Relaxed surfaces of ScSn2 (I41/amd)

Miller indices refer to the conventional cell with roughly a = 4.2 Å, c = 31.0 Å. A slab's termination, or an adsorbate's site, needn't be the most stable one. Unless it was free, the lattice is the bulk crystal's, which may come from another functional.

A (001) slab (4 Sc and 8 Sn atoms), relaxed in r2SCAN with the first 4 atoms held:
12
Lattice="4.241 0 0 0 4.241 0 0 0 28.2135" pbc="T T F"
Sn 2.12 1.06 12.399
Sc 0 3.181 12.915
Sn 0 1.06 15.299
Sn 2.12 3.181 15.299
Sn 0 3.181 7.156
Sn 2.12 1.06 7.722
Sc 2.12 3.181 9.966
Sn 0 1.06 10.258
Sc 2.12 1.06 17.687
Sn 0 3.181 18.145
Sn 0 1.06 20.398
Sc 2.12 3.181 20.376

A (116) slab (16 Sc and 32 Sn atoms), relaxed in r2SCAN:
48
Lattice="5.9977 0 0 0 18.0926 0 0 0 22.9872" pbc="T T F"
Sn 5.143 2.83 7.375
Sn 3.712 6.283 7.399
Sn 0.855 11.877 7.375
Sn 2.286 15.329 7.399
Sn 0.817 0.396 7.567
Sn 0.701 5.85 7.61
Sn 5.18 9.442 7.567
Sn 5.297 14.896 7.61
Sc 2.145 8.964 7.707
Sc 3.852 18.01 7.707
Sc 2.208 3.169 7.879
Sc 3.789 12.215 7.879
Sn 3.851 4.615 9.972
Sn 2.147 13.662 9.972
Sn 2.257 1.207 10.102
Sc 5.244 7.405 10.056
Sn 3.74 10.253 10.102
Sc 0.754 16.451 10.056
Sc 5.293 1.695 10.303
Sn 0.815 4.512 10.289
Sn 2.226 7.702 10.323
Sc 0.705 10.741 10.303
Sn 5.183 13.558 10.289
Sn 3.772 16.748 10.323
Sn 3.814 3.043 12.698
Sc 2.294 5.86 12.684
Sn 0.773 8.9 12.664
Sn 2.184 12.09 12.698
Sc 3.704 14.906 12.684
Sn 5.225 17.946 12.664
Sc 2.245 0.15 12.932
Sn 5.256 6.348 12.885
Sc 3.752 9.196 12.932
Sn 0.742 15.395 12.885
Sn 0.852 2.94 13.015
Sn 5.145 11.986 13.015
Sc 5.207 4.386 15.108
Sc 0.791 13.432 15.108
Sc 0.853 7.637 15.281
Sc 5.144 16.684 15.281
Sn 3.7 1.705 15.377
Sn 3.816 7.159 15.42
Sn 2.298 10.752 15.377
Sn 2.182 16.205 15.42
Sn 0.713 1.272 15.588
Sn 2.144 4.725 15.612
Sn 5.285 10.319 15.588
Sn 3.854 13.771 15.612

A (118) slab (20 Sc and 40 Sn atoms), relaxed in r2SCAN with the first 21 atoms held:
60
Lattice="5.9977 0 0 2.9988 19.7558 0 0 0 26.5579" pbc="T T F"
Sc 5.248 0.005 11.28
Sn 2.249 0.415 11.593
Sn 3.749 2.954 11.646
Sc 0.75 3.363 11.96
Sn 2.249 6.168 12.216
Sn 5.248 6.168 12.216
Sc 6.747 8.972 12.472
Sn 3.749 9.382 12.785
Sn 2.249 11.921 12.838
Sc 5.248 12.331 13.151
Sn 3.749 15.135 13.407
Sn 6.747 15.135 13.407
Sc 5.248 17.94 13.663
Sn 0.75 1.133 14.029
Sn 8.247 18.35 13.976
Sc 3.749 1.543 14.342
Sn 2.249 4.347 14.598
Sn 5.248 4.347 14.598
Sc 3.749 7.152 14.854
Sn 6.747 7.561 15.167
Sn 5.248 10.1 15.221
Sn 2.526 10.217 7.321
Sn 5.423 10.107 7.616
Sn 3.774 13.114 7.872
Sc 6.824 12.81 7.972
Sn 8.115 15.674 8.025
Sc 5.164 15.938 8.515
Sn 3.778 18.769 8.521
Sn 6.764 18.955 8.484
Sc 2.167 1.897 9.102
Sn 5.201 2.402 9.08
Sn 0.882 4.829 9.183
Sn 5.436 7.797 9.53
Sc 3.802 5.188 9.71
Sn 2.407 8.108 9.715
Sc 3.775 10.916 10.256
Sn 6.773 11.137 10.381
Sn 5.243 13.716 10.493
Sc 2.286 14.131 10.783
Sn 6.831 17.026 10.869
Sn 3.81 17.007 10.999
Sc 2.251 10.448 15.46
Sn 3.762 13.234 15.845
Sn 6.794 13.202 15.846
Sc 8.333 16.08 15.99
Sn 5.296 16.524 16.263
Sn 6.792 19.149 16.494
Sc 3.805 19.406 16.633
Sn 5.29 2.49 17.047
Sn 2.274 2.584 17.089
Sc 6.782 5.352 17.104
Sn 3.842 5.648 17.625
Sn 2.186 8.124 17.743
Sc 5.148 8.562 17.698
Sn 6.778 11.235 18.232
Sc 5.288 14.302 18.245
Sn 3.785 11.472 18.319
Sc 6.901 17.25 18.725
Sn 2.297 14.604 18.812
Sn 3.88 17.133 18.876

A (114) slab (16 Sc and 32 Sn atoms), relaxed in r2SCAN with the first 19 atoms held:
48
Lattice="5.9977 0 0 2.9988 16.804 0 0 0 25.7395" pbc="T T F"
Sc 5.248 2.949 10.736
Sn 2.249 3.431 10.92
Sn 0.75 0.187 11.286
Sn 3.749 0.187 11.286
Sn 5.248 13.748 11.652
Sc 8.247 14.229 11.836
Sc 3.749 10.816 12.137
Sn 6.747 11.298 12.321
Sn 2.249 8.054 12.687
Sn 5.248 8.054 12.687
Sn 6.747 4.81 13.053
Sc 3.749 5.292 13.237
Sc 2.249 1.879 13.538
Sn 5.248 2.361 13.722
Sn 3.749 15.921 14.088
Sn 6.747 15.921 14.088
Sn 8.247 12.677 14.453
Sc 5.248 13.159 14.637
Sc 6.747 9.746 14.938
Sn 6.806 6.983 7.43
Sc 3.759 7.276 7.873
Sn 5.185 4.569 7.972
Sc 2.134 4.164 8.155
Sn 0.67 1.105 8.435
Sn 3.651 1.352 8.469
Sn 8.14 14.839 8.758
Sc 5.206 15.299 9.172
Sn 3.771 12.462 9.364
Sc 6.801 11.975 9.525
Sn 2.198 9.192 9.685
Sn 5.228 9.154 9.805
Sn 3.776 5.852 10.351
Sc 6.718 6.31 10.521
Sn 3.794 10.245 15.069
Sn 5.1 6.834 15.537
Sn 2.085 7.026 15.533
Sc 0.761 4.177 15.966
Sn 3.763 3.561 16.096
Sc 5.189 0.798 16.199
Sn 2.102 1.186 16.631
Sn 3.608 14.753 16.918
Sn 6.627 15.007 16.931
Sc 8.102 11.978 17.241
Sn 5.131 11.493 17.477
Sc 3.706 8.716 17.553
Sn 2.436 5.665 18.108
Sn 6.837 9.222 18.053
Sn 5.519 6.465 18.472
